Relaxed crystal structures

Bi2S6O21 (P-1), relaxed in r2SCAN+rVV10:
{"group": "P-1", "cell": {"a": 6.54, "b": 10.185, "c": 11.474, "alpha": 91.13, "beta": 97.34, "gamma": 94.4}, "sites": [["Bi", "2i", 0.0906, 0.0944, 0.2668], ["Bi", "2i", 0.3416, 0.4136, 0.7239], ["S", "2i", 0.0838, 0.8098, 0.4492], ["S", "2i", 0.1296, 0.446, 0.2349], ["S", "2i", 0.1658, 0.1698, 0.9296], ["S", "2i", 0.2218, 0.6736, 0.9089], ["S", "2i", 0.4247, 0.0672, 0.7746], ["S", "2i", 0.4673, 0.702, 0.5419], ["O", "2i", 0.0118, 0.9025, 0.1385], ["O", "2i", 0.0169, 0.5118, 0.6893], ["O", "2i", 0.0052, 0.4216, 0.1068], ["O", "2i", 0.0291, 0.7978, 0.5672], ["O", "2i", 0.0706, 0.2475, 0.6423], ["O", "2i", 0.166, 0.9414, 0.4234], ["O", "2i", 0.1879, 0.7776, 0.8245], ["O", "2i", 0.1697, 0.165, 0.0545], ["O", "2i", 0.2107, 0.302, 0.8884], ["O", "2i", 0.2127, 0.3225, 0.2698], ["O", "2i", 0.2476, 0.7121, 0.0296], ["O", "2i", 0.2396, 0.0076, 0.7032], ["O", "2i", 0.2682, 0.7153, 0.4406], ["O", "2i", 0.2905, 0.5474, 0.2191], ["O", "2i", 0.3686, 0.583, 0.8756], ["O", "2i", 0.3639, 0.0868, 0.9073], ["O", "2i", 0.381, 0.6272, 0.6325], ["O", "2i", 0.4115, 0.0191, 0.2044], ["O", "2i", 0.4058, 0.3741, 0.5253], ["O", "2i", 0.4473, 0.1668, 0.4233], ["O", "2i", 0.4893, 0.197, 0.7363]]}

Si4SO10 (C2), relaxed in r2SCAN+rVV10:
{"group": "C2", "cell": {"a": 9.119, "b": 5.258, "c": 9.614, "beta": 100.4}, "sites": [["Si", "4c", 0.1333, 0, 0.3297], ["Si", "4c", 0.1995, 0.0012, 0.6705], ["S", "2a", 0, 0.3869, 0], ["O", "4c", 0.0439, 0.0061, 0.7269], ["O", "4c", 0.1092, 0.5285, 0.9408], ["O", "4c", 0.1667, 0.9999, 0.5001], ["O", "4c", 0.2032, 0.7478, 0.273], ["O", "4c", 0.206, 0.2507, 0.273]]}

SiO2 (C2/m), no spin, relaxed in r2SCAN+rVV10:
{"group": "C2/m", "cell": {"a": 5.233, "b": 9.042, "c": 7.151, "beta": 102.72}, "sites": [["Si", "8j", 0.0688, 0.1663, 0.231], ["O", "4g", 0, 0.1649, 0], ["O", "4i", 0.133, 0, 0.3091], ["O", "8j", 0.1799, 0.229, 0.6946]]}

B13O6S9 (P321), relaxed in r2SCAN+rVV10:
{"group": "P321", "cell": {"a": 9.032, "c": 10.1}, "sites": [["B", "2c", 0, 0, 0.0843], ["B", "2d", "1/3", "2/3", 0.0836], ["B", "2d", "1/3", "2/3", 0.9153], ["B", "6g", 0.3335, -0.0002, 0.0841], ["B", "6g", 0.6665, -0.0001, 0.084], ["S", "6g", 0.1114, 0.2225, 0.1675], ["S", "6g", 0.444, 0.2221, 0.1678], ["S", "6g", 0.1112, 0.5558, 0.1677], ["B", "2d", "1/3", "2/3", 0.4917], ["B", "6g", 0.1667, 0.3334, 0.4972], ["O", "3f", 0.2009, 0, 0.5], ["O", "3f", 0.7004, 0, 0.5], ["O", "6g", 0.2007, 0.5, 0.4915]]}

B13O6S9 (P3), relaxed in r2SCAN+rVV10:
{"group": "P3", "cell": {"a": 9.032, "c": 10.089}, "sites": [["S", "1a", 0, 0, 0.1689], ["S", "1b", "1/3", "2/3", 0.1686], ["S", "1c", "2/3", "1/3", 0.1677], ["S", "3d", 0.3333, 0.0001, 0.1684], ["S", "3d", 0.6668, 0.0001, 0.1681], ["B", "3d", 0.2219, 0.1109, 0.0846], ["B", "3d", 0.2222, 0.4445, 0.0849], ["B", "3d", 0.5554, 0.1109, 0.0846], ["B", "3d", 0.2221, 0.111, 0.9162], ["B", "3d", 0.2223, 0.4447, 0.9165], ["B", "3d", 0.5554, 0.1108, 0.9161], ["S", "3d", 0.1113, 0.2225, 0.8328], ["S", "3d", 0.4443, 0.2222, 0.8327], ["S", "3d", 0.1113, 0.5557, 0.8324], ["B", "1b", "1/3", "2/3", 0.5009], ["B", "1c", "2/3", "1/3", 0.492], ["B", "3d", 0.1671, 0.3329, 0.5032], ["B", "3d", 0.3337, 0.1663, 0.5003], ["O", "3d", 0.2004, -0.0001, 0.5018], ["O", "3d", 0.701, 0.0008, 0.5063], ["O", "3d", 0.2013, 0.4996, 0.5012], ["O", "3d", 0.5001, 0.2001, 0.4923]]}

B11O3S9 (P3), relaxed in r2SCAN+rVV10:
{"group": "P3", "cell": {"a": 9.082, "c": 17.012}, "sites": [["S", "1a", 0, 0, 0.3015], ["S", "1b", "1/3", "2/3", 0.301], ["S", "1c", "2/3", "1/3", 0.3009], ["S", "3d", 0.3333, 0, 0.3012], ["S", "3d", 0.6668, 0.0001, 0.301], ["B", "3d", 0.2219, 0.1109, 0.2517], ["B", "3d", 0.2221, 0.4443, 0.2517], ["B", "3d", 0.5554, 0.111, 0.2518], ["B", "3d", 0.2221, 0.111, 0.1518], ["B", "3d", 0.2222, 0.4444, 0.1518], ["B", "3d", 0.5555, 0.1111, 0.1519], ["S", "3d", 0.1111, 0.2222, 0.1024], ["S", "3d", 0.4444, 0.2222, 0.1026], ["S", "3d", 0.1111, 0.5556, 0.1025], ["S", "1a", 0, 0, 0.8933], ["S", "1b", "1/3", "2/3", 0.8935], ["S", "1c", "2/3", "1/3", 0.8931], ["S", "3d", 0.3334, 0.0001, 0.8933], ["S", "3d", 0.6667, 0.0001, 0.8933], ["B", "3d", 0.2222, 0.1111, 0.8439], ["B", "3d", 0.2223, 0.4446, 0.844], ["B", "3d", 0.5555, 0.1111, 0.8438], ["B", "3d", 0.2222, 0.1111, 0.7441], ["B", "3d", 0.2223, 0.4447, 0.7442], ["B", "3d", 0.5554, 0.1108, 0.7439], ["S", "3d", 0.1113, 0.2225, 0.6949], ["S", "3d", 0.4443, 0.2221, 0.6947], ["S", "3d", 0.1113, 0.5557, 0.6945], ["B", "1b", "1/3", "2/3", 0.4981], ["B", "1c", "2/3", "1/3", 0.4929], ["B", "3d", 0.1671, 0.3329, 0.4995], ["B", "3d", 0.3337, 0.1663, 0.4978], ["O", "3d", 0.2024, -0.0001, 0.4987], ["O", "3d", 0.7031, 0.0008, 0.5013], ["O", "3d", 0.2033, 0.4996, 0.4983], ["O", "3d", 0.5001, 0.2021, 0.4931]]}

B8O3S6 (P321), relaxed in r2SCAN+rVV10:
{"group": "P321", "cell": {"a": 9.107, "c": 10.036}, "sites": [["B", "2c", 0, 0, 0.0848], ["B", "2d", "1/3", "2/3", 0.0848], ["B", "2d", "1/3", "2/3", 0.9159], ["B", "6g", 0.3325, -0.0002, 0.0846], ["B", "6g", 0.6672, -0.0002, 0.0848], ["S", "6g", 0.1111, 0.2221, 0.1692], ["S", "6g", 0.4446, 0.2221, 0.1677], ["S", "6g", 0.111, 0.5552, 0.1675], ["B", "6g", 0.5421, 0.1638, 0.5055], ["O", "6g", 0.7107, 0.2091, 0.507], ["O", "3f", 0.4129, 0, 0.5]]}

B8O3S6 (C2), no spin, relaxed in r2SCAN+rVV10:
{"group": "C2", "cell": {"a": 15.779, "b": 9.106, "c": 10.692, "beta": 110.79}, "sites": [["B", "4c", 0.0203, 0, 0.085], ["B", "4c", 0.0202, 0.3328, 0.0851], ["B", "4c", 0.0202, 0.6655, 0.0848], ["B", "4c", 0.1869, 0.1667, 0.0843], ["B", "4c", 0.1872, 0.4994, 0.0839], ["B", "4c", 0.1875, 0.8331, 0.0852], ["B", "4c", 0.354, -0.0009, 0.0859], ["B", "4c", 0.3534, 0.3334, 0.0847], ["B", "4c", 0.354, 0.6665, 0.0857], ["S", "4c", 0.1516, -0.0003, 0.1685], ["S", "4c", 0.1516, 0.3333, 0.168], ["S", "4c", 0.1514, 0.666, 0.1674], ["S", "4c", 0.3181, 0.1667, 0.1683], ["S", "4c", 0.3183, 0.4998, 0.1688], ["S", "4c", 0.3187, 0.8329, 0.1704], ["S", "4c", 0.4852, -0.0007, 0.1696], ["S", "4c", 0.4848, 0.3326, 0.1682], ["S", "4c", 0.4854, 0.6662, 0.1699], ["B", "4c", 0.0822, 0.7122, 0.5004], ["B", "4c", 0.1917, 0.8981, 0.5075], ["B", "4c", 0.7254, 0.1443, 0.4866], ["O", "4c", 0.1084, 0.8573, 0.5128], ["O", "4c", 0.249, 0.7914, 0.492], ["O", "4c", 0.6415, 0.1058, 0.4882], ["O", "2b", 0, 0.666, 0.5], ["O", "4c", 0.2117, 1.0441, 0.5182]]}

B8O3S6 (C2), relaxed in r2SCAN+rVV10:
{"group": "C2", "cell": {"a": 15.779, "b": 9.105, "c": 10.69, "beta": 110.76}, "sites": [["B", "4c", 0.0203, 0, 0.085], ["B", "4c", 0.0202, 0.3328, 0.0851], ["B", "4c", 0.0202, 0.6655, 0.0848], ["B", "4c", 0.1868, 0.1667, 0.0843], ["B", "4c", 0.1872, 0.4994, 0.0839], ["B", "4c", 0.1875, 0.8331, 0.0853], ["B", "4c", 0.354, -0.0009, 0.0859], ["B", "4c", 0.3534, 0.3334, 0.0847], ["B", "4c", 0.354, 0.6665, 0.0857], ["S", "4c", 0.1516, -0.0003, 0.1685], ["S", "4c", 0.1516, 0.3333, 0.168], ["S", "4c", 0.1513, 0.666, 0.1675], ["S", "4c", 0.3181, 0.1667, 0.1684], ["S", "4c", 0.3183, 0.4998, 0.1688], ["S", "4c", 0.3187, 0.8329, 0.1705], ["S", "4c", 0.4852, -0.0007, 0.1696], ["S", "4c", 0.4848, 0.3326, 0.1682], ["S", "4c", 0.4853, 0.6662, 0.1699], ["B", "4c", 0.0822, 0.7124, 0.5003], ["B", "4c", 0.1916, 0.8982, 0.5075], ["B", "4c", 0.7254, 0.1445, 0.4865], ["O", "4c", 0.1084, 0.8575, 0.5126], ["O", "4c", 0.249, 0.7916, 0.4919], ["O", "4c", 0.6415, 0.106, 0.4882], ["O", "2b", 0, 0.6661, 0.5], ["O", "4c", 0.2117, 0.0443, 0.5181]]}

B34O9S28 (P3), relaxed in r2SCAN+rVV10:
{"group": "P3", "cell": {"a": 7.992, "c": 16.998}, "sites": [["B", "1a", 0, 0, 0.2545], ["B", "3d", 0.429, 0.1432, 0.2543], ["B", "3d", 0.5715, 0.8574, 0.2545], ["B", "1a", 0, 0, 0.1545], ["B", "3d", 0.4288, 0.143, 0.1544], ["B", "3d", 0.5715, 0.8573, 0.1546], ["B", "1a", 0, 0, 0.8456], ["B", "3d", 0.4286, 0.1429, 0.8458], ["B", "3d", 0.5715, 0.8573, 0.8456], ["B", "1a", 0, 0, 0.7457], ["B", "3d", 0.4283, 0.143, 0.7458], ["B", "3d", 0.5718, 0.8575, 0.7456], ["S", "1b", "1/3", "2/3", 0.3037], ["S", "3d", 0.7617, 0.8091, 0.3038], ["S", "3d", 0.9046, 0.5237, 0.3042], ["S", "1b", "1/3", "2/3", 0.895], ["S", "3d", 0.7619, 0.8096, 0.8952], ["S", "3d", 0.9048, 0.5238, 0.8952], ["S", "1c", "2/3", "1/3", 0.1048], ["S", "3d", 0.0953, 0.4762, 0.1051], ["S", "3d", 0.2381, 0.1905, 0.105], ["S", "1c", "2/3", "1/3", 0.6965], ["S", "3d", 0.0951, 0.4759, 0.6964], ["S", "3d", 0.2382, 0.1904, 0.696], ["B", "1a", 0, 0, 0.5049], ["B", "1b", "1/3", "2/3", 0.4945], ["B", "1c", "2/3", "1/3", 0.501], ["B", "3d", 0.333, -0.0004, 0.5002], ["O", "3d", 0.1391, 0.9449, 0.5049], ["O", "3d", 0.473, 0.6124, 0.4946], ["O", "3d", 0.8063, 0.2787, 0.501]]}

B6OS6 (P-3m1), relaxed in r2SCAN+rVV10:
{"group": "P-3m1", "cell": {"a": 3.059, "c": 21.685}, "sites": [["O", "1a", 0, 0, 0], ["B", "2c", 0, 0, 0.0626], ["B", "2c", 0, 0, 0.3018], ["B", "2c", 0, 0, 0.3801], ["S", "2d", "1/3", "2/3", 0.1027], ["S", "2d", "1/3", "2/3", 0.4185], ["S", "2d", "1/3", "2/3", 0.7366]]}

B2OS2 (P-3m1), no spin, relaxed in r2SCAN+rVV10:
{"group": "P-3m1", "cell": {"a": 3.075, "c": 7.889}, "sites": [["O", "1a", 0, 0, 0], ["B", "2c", 0, 0, 0.172], ["S", "2d", "1/3", "2/3", 0.2817]]}

B34O9S28 (R3), relaxed in r2SCAN+rVV10:
{"group": "R3", "cell": {"a": 7.992, "c": 50.68}, "sites": [["B", "3a", 0, 0, 0.0829], ["B", "9b", 0.429, 0.1432, 0.083], ["B", "9b", 0.5715, 0.8574, 0.0829], ["B", "3a", 0, 0, 0.1164], ["B", "9b", 0.4288, 0.143, 0.1165], ["B", "9b", 0.5715, 0.8573, 0.1164], ["B", "3a", 0, 0, 0.9181], ["B", "9b", 0.4283, 0.143, 0.9181], ["B", "9b", 0.5718, 0.8575, 0.9182], ["B", "3a", 0, 0, 0.8846], ["B", "9b", 0.4286, 0.1429, 0.8846], ["B", "9b", 0.5715, 0.8573, 0.8846], ["S", "3a", 0, 0, 0.3997], ["S", "9b", 0.7617, 0.8091, 0.0664], ["S", "9b", 0.9046, 0.5237, 0.0662], ["S", "3a", 0, 0, 0.2014], ["S", "9b", 0.7619, 0.8096, 0.868], ["S", "9b", 0.9048, 0.5238, 0.868], ["S", "3a", 0, 0, 0.7998], ["S", "9b", 0.0953, 0.4762, 0.133], ["S", "9b", 0.2381, 0.1905, 0.133], ["S", "3a", 0, 0, 0.6013], ["S", "9b", 0.0951, 0.4759, 0.9347], ["S", "9b", 0.2382, 0.1904, 0.9348], ["B", "3a", 0, 0, 0.9989], ["B", "3a", 0, 0, 0.3358], ["B", "3a", 0, 0, 0.6669], ["B", "9b", 0.333, 0.9996, 0.0005], ["O", "9b", 0.139, 0.9448, 0.9989], ["O", "9b", 0.473, 0.6123, 0.0024], ["O", "9b", 0.8062, 0.2787, 1.0002]]}

B34O9S28 (R3), relaxed in r2SCAN+rVV10:
{"group": "R3", "cell": {"a": 8.111, "c": 51.041}, "sites": [["B", "3a", 0, 0, 0.0845], ["B", "9b", 0.4284, 0.1426, 0.0846], ["B", "9b", 0.5723, 0.8576, 0.0847], ["B", "3a", 0, 0, 0.1178], ["B", "9b", 0.4285, 0.1429, 0.1179], ["B", "9b", 0.5719, 0.8576, 0.1179], ["B", "3a", 0, 0, 0.9179], ["B", "9b", 0.4275, 0.1426, 0.9178], ["B", "9b", 0.5721, 0.8576, 0.918], ["B", "3a", 0, 0, 0.8847], ["B", "9b", 0.428, 0.1424, 0.8846], ["B", "9b", 0.5715, 0.8572, 0.8847], ["S", "3a", 0, 0, 0.4022], ["S", "9b", 0.7616, 0.8094, 0.0682], ["S", "9b", 0.9046, 0.5236, 0.0683], ["S", "3a", 0, 0, 0.2018], ["S", "9b", 0.7619, 0.8099, 0.8683], ["S", "9b", 0.9049, 0.5239, 0.8684], ["S", "3a", 0, 0, 0.8008], ["S", "9b", 0.0952, 0.4761, 0.1342], ["S", "9b", 0.238, 0.1901, 0.1342], ["S", "3a", 0, 0, 0.6003], ["S", "9b", 0.0953, 0.4764, 0.9342], ["S", "9b", 0.2378, 0.1902, 0.9344], ["B", "9b", 0.5028, 0.1641, 0.9958], ["B", "9b", 0.3392, 0.8364, 0.0064], ["O", "9b", 0.6729, 0.1682, 0.9937], ["O", "9b", 0.505, 0.8316, 0.0083], ["O", "9b", 0.3392, 0.0008, 0.0014]]}

B34O9S28 (P1), relaxed in r2SCAN+rVV10:
{"group": "P1", "cell": {"a": 8.084, "b": 8.098, "c": 17.256, "alpha": 94.69, "beta": 87.6, "gamma": 119.97}, "sites": [["B", "1a", 0, 0, 0.1488], ["B", "1a", 0.4279, 0.1426, 0.1491], ["B", "1a", 0.8566, 0.285, 0.1485], ["B", "1a", 0.7134, 0.5706, 0.1483], ["B", "1a", 0.5705, 0.8564, 0.1485], ["B", "1a", 0.1425, 0.7141, 0.1489], ["B", "1a", 0.2849, 0.4282, 0.1487], ["B", "1a", -0.0003, 0.0165, 0.2475], ["B", "1a", 0.4274, 0.1592, 0.248], ["B", "1a", 0.8563, 0.3016, 0.2472], ["B", "1a", 0.7129, 0.588, 0.2469], ["B", "1a", 0.5709, 0.8733, 0.2471], ["B", "1a", 0.1425, 0.7316, 0.2477], ["B", "1a", 0.2848, 0.4451, 0.2474], ["B", "1a", 0.667, 0.2812, 0.8511], ["B", "1a", 0.0953, 0.4238, 0.8514], ["B", "1a", 0.5248, 0.5669, 0.8515], ["B", "1a", 0.3814, 0.8532, 0.8514], ["B", "1a", 0.2387, 0.1389, 0.8511], ["B", "1a", 0.8099, -0.0045, 0.851], ["B", "1a", 0.9528, 0.7103, 0.8514], ["B", "1a", 0.667, 0.2643, 0.7522], ["B", "1a", 0.0954, 0.4061, 0.7527], ["B", "1a", 0.5254, 0.5498, 0.7528], ["B", "1a", 0.3814, 0.8368, 0.7527], ["B", "1a", 0.2385, 0.1214, 0.7524], ["B", "1a", 0.8105, -0.021, 0.7523], ["B", "1a", 0.9537, 0.694, 0.7527], ["S", "1a", 0.666, 0.3241, 0.1002], ["S", "1a", 0.0948, 0.4676, 0.1002], ["S", "1a", 0.523, 0.61, 0.1], ["S", "1a", 0.3804, 0.8962, 0.1003], ["S", "1a", 0.238, 0.1819, 0.1003], ["S", "1a", 0.8093, 0.0386, 0.1002], ["S", "1a", 0.9522, 0.7534, 0.1003], ["S", "1a", 0.0004, -0.0433, 0.8996], ["S", "1a", 0.4289, 0.0995, 0.8997], ["S", "1a", 0.8571, 0.2417, 0.8997], ["S", "1a", 0.7149, 0.5276, 0.8999], ["S", "1a", 0.5719, 0.8135, 0.8996], ["S", "1a", 0.1431, 0.6707, 0.8997], ["S", "1a", 0.2861, 0.385, 0.8998], ["S", "1a", 0.3325, 0.6915, 0.2961], ["S", "1a", 0.7612, 0.8342, 0.2951], ["S", "1a", 0.1894, 0.9773, 0.2967], ["S", "1a", 0.0466, 0.2631, 0.2962], ["S", "1a", 0.9033, 0.5482, 0.295], ["S", "1a", 0.4751, 0.4066, 0.296], ["S", "1a", 0.6184, 0.1192, 0.2957], ["S", "1a", 0.3346, 0.5895, 0.7058], ["S", "1a", 0.7628, 0.7322, 0.7039], ["S", "1a", 0.1911, 0.8754, 0.7039], ["S", "1a", 0.0483, 0.1605, 0.7035], ["S", "1a", 0.9063, 0.4477, 0.7046], ["S", "1a", 0.4772, 0.3038, 0.7036], ["S", "1a", 0.6195, 0.0175, 0.7038], ["B", "1a", 0.6383, 0.211, 0.4945], ["B", "1a", 0.9701, 0.3942, 0.5183], ["B", "1a", 0.8023, 0.5364, 0.4731], ["B", "1a", 0.4694, 0.8799, 0.5038], ["B", "1a", 0.3085, 0.5595, 0.5329], ["B", "1a", 0.6246, 0.6986, 0.4861], ["O", "1a", 0.8006, 0.2288, 0.5259], ["O", "1a", 0.9714, 0.5505, 0.4919], ["O", "1a", 0.6424, 0.3603, 0.4618], ["O", "1a", 0.321, 0.7353, 0.5395], ["O", "1a", 0.616, 0.8574, 0.4716], ["O", "1a", 0.4695, 0.5469, 0.5179], ["O", "1a", 0.4698, 0.046, 0.4984], ["O", "1a", 0.1348, 0.3979, 0.5356], ["O", "1a", 0.7896, 0.6968, 0.4692]]}
